Relaxed point defects in KHoO2 (R-3m)

Each is one defect in a periodic cell, named by the atoms that it adds and removes. Nearby atoms may have rearranged, and its site needn't be the most stable one. Unless it was free, the lattice is the bulk crystal's, which may come from another functional.

Nb in place of one Ho atom (Ho15K16NbO32, charge -4), relaxed in HSE06:
64
Lattice="6.8589 -3.96 -6.1884 0 7.92 -6.1884 6.8589 3.96 6.1884" pbc="T T T"
O 6.848 1.975 -10.455
O 5.127 4.959 -10.455
O 8.57 4.959 -10.453
O 6.847 3.965 -8.197
K 8.601 -0.92 -6.193
K 10.274 1.987 -6.191
K 11.956 4.889 -6.194
K 6.848 2.069 -6.111
K 5.203 4.914 -6.108
K 8.492 4.913 -6.112
O 4.991 2.895 -4.398
O 8.7 2.901 -4.384
O 6.851 6.103 -4.395
O 6.851 0.002 -4.265
O 3.413 5.947 -4.27
O 10.281 5.944 -4.268
O 3.388 -0.005 -4.222
O 10.307 -0.003 -4.219
O 1.677 2.95 -4.227
O 12.017 2.953 -4.223
O 5.141 8.945 -4.222
O 8.557 8.945 -4.221
Ho 10.279 -1.977 -3.097
Ho 6.848 -1.944 -3.09
Ho 1.731 1.01 -3.104
Ho 11.968 1.009 -3.104
Ho 5.209 1.132 -3.096
Ho 8.49 1.124 -3.098
Ho 3.567 3.964 -3.097
Nb 6.832 3.965 -3.097
Ho 10.142 3.964 -3.099
Ho 13.711 3.964 -3.097
Ho 5.209 6.799 -3.099
Ho 8.487 6.805 -3.1
Ho 1.73 6.92 -3.09
Ho 11.968 6.922 -3.092
Ho 6.848 9.873 -3.106
O 5.141 -1.015 -1.975
O 8.556 -1.013 -1.975
O 1.677 4.979 -1.968
O 12.016 4.977 -1.973
O 3.388 7.933 -1.973
O 10.307 7.931 -1.976
O 3.414 1.982 -1.925
O 10.281 1.986 -1.926
O 6.851 7.928 -1.929
O 6.852 1.826 -1.801
O 4.993 5.035 -1.798
O 8.703 5.03 -1.811
K 5.203 3.016 -0.087
K 8.491 3.017 -0.084
K 6.847 5.861 -0.085
K 3.494 0.004 -0.004
K 6.846 0.005 -0.003
K 10.201 0.004 -0.004
K 13.708 0.005 -0.003
K 11.957 3.042 -0.002
K 10.274 5.944 -0.003
K 8.601 8.851 -0.003
O 6.848 3.964 2.003
Ho 10.279 1.986 3.092
O 5.128 2.972 4.259
O 8.569 2.97 4.257
O 6.847 5.954 4.26

Nb in place of one Ho atom (Ho15K16NbO32, charge -3, atomic moments summing to 0.8 μB), loosely relaxed in HSE06:
64
Lattice="6.8589 -3.96 -6.1884 0 7.92 -6.1884 6.8589 3.96 6.1884" pbc="T T T"
O 6.857 1.972 -10.453
O 5.138 4.954 -10.452
O 8.576 4.953 -10.454
O 6.857 3.96 -8.189
K 6.857 2.035 -6.135
K 5.193 4.92 -6.132
K 8.524 4.921 -6.134
O 5.026 2.897 -4.375
O 8.688 2.9 -4.38
O 6.86 6.076 -4.377
O 6.857 0 -4.256
O 3.427 5.938 -4.259
O 10.289 5.94 -4.26
O 3.403 -0.007 -4.226
O 10.309 -0.008 -4.227
O 1.694 2.953 -4.232
O 12.022 2.955 -4.229
O 5.146 8.936 -4.228
O 8.569 8.936 -4.227
Ho 6.859 -1.958 -3.101
Ho 1.735 1.008 -3.106
Ho 11.976 1.005 -3.109
Ho 5.202 1.098 -3.103
Ho 8.511 1.103 -3.104
Ho 3.555 3.958 -3.103
Nb 6.857 3.964 -3.102
Ho 10.157 3.959 -3.105
Ho 5.208 6.818 -3.104
Ho 8.509 6.821 -3.105
Ho 1.733 6.92 -3.1
Ho 11.982 6.918 -3.1
Ho 6.856 9.874 -3.107
O 5.149 -1.013 -1.98
O 8.565 -1.011 -1.979
O 1.695 4.97 -1.979
O 12.02 4.968 -1.979
O 3.405 7.926 -1.98
O 10.311 7.927 -1.981
O 3.429 1.98 -1.944
O 10.286 1.982 -1.944
O 6.858 7.922 -1.948
O 6.854 1.845 -1.834
O 5.02 5.021 -1.827
O 8.691 5.024 -1.83
K 5.193 3.002 -0.073
K 8.52 3.002 -0.075
K 6.856 5.885 -0.073
K 3.486 -0.002 -0.009
K 6.857 0.002 -0.007
K 10.227 -0.001 -0.009
K 1.742 3.025 -0.012
K 11.972 3.024 -0.009
K 3.427 5.941 -0.007
K 10.288 5.941 -0.01
K 5.111 8.857 -0.01
K 8.603 8.859 -0.01
O 6.858 3.962 1.985
Ho 3.427 1.98 3.087
Ho 10.286 1.981 3.087
Ho 6.859 7.918 3.088
O 5.14 2.97 4.245
O 8.573 2.97 4.244
O 6.855 5.943 4.247
K 6.856 3.959 6.181
